Relaxed surfaces of Ni6Ga3GeAs2 (Pmn21)

Miller indices refer to the conventional cell with roughly a = 10.1 Å, b = 5.4 Å, c = 5.8 Å. A slab's termination, or an adsorbate's site, needn't be the most stable one. Unless it was free, the lattice is the bulk crystal's, which may come from another functional.

A (301) slab (16 As, 24 Ga, 8 Ge and 48 Ni atoms), relaxed in r2SCAN with the first 36 atoms held:
96
Lattice="5.4014 0 0 0 20.2172 0 0 0 24.7339" pbc="T T F"
Ni 1.393 0.939 10.716
Ni 4.032 4.31 10.66
Ni 1.37 7.631 10.745
Ni 4.008 11.048 10.716
Ni 1.37 14.419 10.66
Ni 4.032 17.739 10.745
Ni 1.451 4.894 11.039
Ni 3.95 15.003 11.039
Ni 3.956 1.554 11.072
Ni 3.95 8.249 11.064
Ni 1.446 11.662 11.072
Ni 1.451 18.358 11.064
Ga 0.293 9.667 11.819
Ga 5.108 19.776 11.819
Ga 0.256 2.976 11.896
Ga 5.108 6.254 11.894
Ga 5.145 13.084 11.896
Ga 0.293 16.363 11.894
Ge 3.082 4.599 12.837
Ge 2.319 14.708 12.837
As 2.331 1.257 12.851
As 2.331 7.994 12.855
As 3.07 11.366 12.851
As 3.07 18.102 12.855
Ni 1.393 5.984 13.64
Ni 4.032 9.355 13.584
Ni 4.008 16.092 13.64
Ni 1.37 19.464 13.584
Ni 4.032 2.567 13.669
Ni 1.37 12.675 13.669
Ni 1.451 3.185 13.988
Ni 3.956 6.598 13.996
Ni 1.451 9.939 13.963
Ni 3.95 13.294 13.988
Ni 1.446 16.707 13.996
Ni 3.95 20.047 13.963
As 3.156 1.108 7.018
As 3.15 7.849 7.024
As 2.246 11.217 7.018
As 2.252 17.957 7.024
Ge 2.309 4.473 7.139
Ge 3.092 14.581 7.139
Ni 1.448 2.402 7.949
Ni 1.439 9.181 7.882
Ni 3.954 12.511 7.949
Ni 3.962 19.289 7.882
Ni 3.994 5.861 7.959
Ni 1.407 15.969 7.959
Ni 3.89 9.854 8.13
Ni 1.512 19.963 8.13
Ni 3.924 3.077 8.196
Ni 1.51 6.52 8.191
Ni 1.477 13.186 8.196
Ni 3.891 16.629 8.191
Ga 0.314 4.48 8.821
Ga 5.087 14.589 8.821
Ga 5.095 1.07 8.876
Ga 5.11 7.914 8.885
Ga 0.307 11.178 8.876
Ga 0.292 18.023 8.885
Ge 2.344 9.654 9.947
Ge 3.057 19.763 9.947
As 2.347 2.935 9.971
As 3.048 6.308 9.98
As 3.055 13.044 9.971
As 2.353 16.416 9.98
Ga 0.289 1.186 14.708
Ga 5.13 4.6 14.657
Ga 0.25 8.008 14.716
Ga 5.112 11.294 14.708
Ga 0.272 14.709 14.657
Ga 5.151 18.116 14.716
Ge 3.029 9.725 15.835
Ge 2.372 19.833 15.835
As 3.023 2.991 15.864
As 2.37 6.371 15.867
As 2.379 13.1 15.864
As 3.032 16.48 15.867
Ni 4.072 1.014 16.532
Ni 1.322 4.378 16.527
Ni 1.33 11.122 16.532
Ni 4.08 14.487 16.527
Ni 4.072 7.719 16.563
Ni 1.329 17.828 16.563
Ni 1.393 1.639 16.741
Ni 4.007 4.986 16.717
Ni 1.397 8.343 16.749
Ni 4.009 11.747 16.741
Ni 1.394 15.095 16.717
Ni 4.004 18.452 16.749
Ga 5.079 9.73 17.4
Ga 0.323 19.839 17.4
Ga 5.089 2.998 17.461
Ga 0.308 6.349 17.479
Ga 0.312 13.106 17.461
Ga 5.094 16.457 17.479

A (001) slab (8 As, 12 Ga, 4 Ge and 24 Ni atoms), relaxed in r2SCAN with the first 18 atoms held:
48
Lattice="5.4014 0 0 0 10.1379 0 0 0 24.7126" pbc="T T F"
Ni 4.008 0 10.547
Ni 4.032 3.33 10.52
Ni 4.032 6.808 10.52
Ni 1.451 3.365 11.215
Ni 1.451 6.773 11.215
Ni 1.446 0 11.257
As 3.07 1.687 11.892
Ge 3.082 5.069 11.862
As 3.07 8.451 11.892
Ga 5.108 3.423 12.821
Ga 5.108 6.715 12.821
Ga 5.145 0 12.9
Ni 1.37 1.739 13.435
Ni 1.37 8.399 13.435
Ni 1.393 5.069 13.462
Ni 3.95 1.704 14.13
Ni 3.95 8.434 14.13
Ni 3.956 5.069 14.172
Ga 5.185 0 7.164
Ga 5.032 3.356 7.394
Ga 5.032 6.782 7.394
Ni 1.263 1.708 7.735
Ni 1.263 8.43 7.735
Ni 1.207 5.069 7.87
Ni 3.928 1.535 8.35
Ni 3.928 8.603 8.35
Ni 3.923 5.069 8.457
Ge 2.271 0 8.949
As 2.402 3.334 8.862
As 2.402 6.804 8.862
Ga 0.267 1.644 9.993
Ga 0.267 8.494 9.993
Ga 0.232 5.069 10.109
Ge 2.342 0 14.759
As 2.351 3.383 14.778
As 2.351 6.755 14.778
Ga 0.261 1.586 15.752
Ga 0.261 8.552 15.752
Ga 0.166 5.069 16.096
Ni 3.962 0 16.41
Ni 3.998 3.226 16.375
Ni 3.998 6.912 16.375
Ni 1.515 3.206 16.921
Ni 1.515 6.932 16.921
Ni 1.54 0 17.005
Ge 2.915 5.069 17.463
As 3.028 1.635 17.829
As 3.028 8.503 17.829

A (100) slab (8 As, 12 Ga, 4 Ge and 24 Ni atoms), relaxed in r2SCAN:
48
Lattice="5.4014 0 0 0 5.8305 0 0 0 32.6645" pbc="T T F"
As 2.356 5.387 6.901
Ni 4.044 1.06 7.237
Ni 1.481 1.676 7.223
Ga 5.094 3.19 7.264
Ge 3.02 2.449 8.745
Ni 1.389 4.089 8.665
Ni 3.928 4.72 8.687
Ga 0.291 0.452 8.786
Ga 5.112 3.415 10.362
As 2.342 5.382 10.398
Ni 4.038 1.11 10.466
Ni 1.441 1.8 10.483
As 3.08 2.473 12.114
Ni 1.372 4.017 12.058
Ni 3.945 4.708 12.09
Ga 0.285 0.477 12.161
Ni 4.005 1.125 13.806
Ni 1.448 1.835 13.791
Ga 5.146 3.481 13.797
Ge 2.317 5.358 13.795
Ga 0.296 0.486 15.443
As 3.064 2.474 15.483
Ni 1.367 4.02 15.537
Ni 3.949 4.712 15.502
Ni 4.035 1.105 17.127
Ni 1.452 1.797 17.163
Ga 5.106 3.401 17.222
As 2.337 5.39 17.181
Ga 0.256 0.566 18.867
Ge 3.085 2.442 18.87
Ni 1.396 4.04 18.859
Ni 3.953 4.751 18.874
Ga 5.116 3.392 20.504
Ni 4.029 1.102 20.606
Ni 1.456 1.793 20.574
As 2.322 5.388 20.55
Ni 1.363 4.025 22.198
Ni 3.96 4.716 22.182
Ga 0.289 0.5 22.303
As 3.059 2.466 22.266
Ga 5.11 3.367 23.878
Ge 2.382 5.364 23.919
Ni 4.013 1.174 23.999
Ni 1.474 1.805 23.977
Ga 0.307 0.275 25.4
Ni 1.358 3.975 25.427
Ni 3.92 4.591 25.442
As 3.045 2.472 25.764

A (011) slab (12 As, 18 Ga, 6 Ge and 36 Ni atoms), relaxed in r2SCAN with the first 30 atoms held:
72
Lattice="7.948 0 0 0 10.1379 0 0 0 25.06" pbc="T T F"
Ga 0.75 1.646 10.118
Ga 0.833 5.069 10.145
Ga 0.75 8.492 10.118
Ge 6.617 0 10.952
As 6.631 3.382 10.982
As 6.631 6.756 10.982
Ni 5.035 1.704 11.71
Ga 3.287 3.423 11.669
Ni 5.062 5.069 11.742
Ga 3.287 6.715 11.669
Ni 5.035 8.434 11.71
Ga 3.32 0 11.75
Ni 0.958 0 11.882
Ni 0.924 3.365 11.858
Ni 0.924 6.773 11.858
Ni 6.643 0 13.279
Ni 2.608 1.739 13.307
Ni 6.608 3.33 13.278
Ni 2.611 5.069 13.342
Ni 6.608 6.808 13.278
Ni 2.608 8.399 13.307
As 0.32 1.687 13.505
Ge 0.289 5.069 13.494
As 0.32 8.451 13.505
Ga 5.027 1.646 14.08
Ga 5.11 5.069 14.108
Ga 5.027 8.492 14.08
Ge 2.947 0 14.915
As 2.961 3.382 14.945
As 2.961 6.756 14.945
Ge 2.494 0 7.049
As 2.39 3.343 7.046
As 2.39 6.795 7.046
Ga 7.094 0 7.816
Ni 0.894 1.665 7.779
Ga 7.109 3.421 7.766
Ni 0.952 5.069 7.798
Ga 7.109 6.717 7.766
Ni 0.894 8.473 7.779
Ni 4.601 3.371 8.048
Ni 4.601 6.767 8.048
Ni 4.661 0 8.112
Ni 6.295 1.735 9.302
Ni 6.278 5.069 9.333
Ni 6.295 8.403 9.302
Ni 2.364 0 9.418
Ni 2.319 3.315 9.376
Ni 2.319 6.823 9.376
As 3.995 1.694 9.523
Ge 3.938 5.069 9.505
As 3.995 8.444 9.523
Ni 1.352 1.706 15.646
Ga 7.541 3.424 15.632
Ga 7.541 6.714 15.632
Ni 1.352 8.432 15.646
Ga 7.539 0 15.714
Ni 1.395 5.069 15.653
Ni 5.173 0 15.885
Ni 5.159 3.323 15.851
Ni 5.159 6.815 15.851
Ni 6.847 1.764 17.133
Ni 6.768 5.069 17.114
Ni 6.847 8.374 17.133
Ni 2.979 0 17.213
Ni 2.887 3.291 17.208
Ni 2.887 6.847 17.208
Ge 4.474 5.069 17.463
As 4.602 1.705 17.568
As 4.602 8.433 17.568
Ga 1.092 1.406 17.979
Ga 1.078 5.069 17.979
Ga 1.092 8.732 17.979
